Relaxed crystal structures

KCu4As2 (R-3m), relaxed in r2SCAN:
{"group": "R-3m", "cell": {"a": 4.086, "c": 25.89}, "sites": [["K", "3a", 0, 0, 0], ["Cu", "6c", 0, 0, 0.1455], ["Cu", "6c", 0, 0, 0.4467], ["As", "6c", 0, 0, 0.2409]]}

CaCuAs (P63/mmc), relaxed in r2SCAN:
{"group": "P6_3/mmc", "cell": {"a": 4.158, "c": 7.945}, "sites": [["Ca", "2a", 0, 0, 0], ["Cu", "2c", "1/3", "2/3", 0.25], ["As", "2d", "1/3", "2/3", 0.75]]}

BaCu2As2 (I4/mmm), relaxed in r2SCAN:
{"group": "I4/mmm", "cell": {"a": 4.187, "c": 11.873}, "sites": [["Ba", "2a", 0, 0, 0], ["Cu", "4d", 0, 0.5, 0.25], ["As", "4e", 0, 0, 0.3571]]}
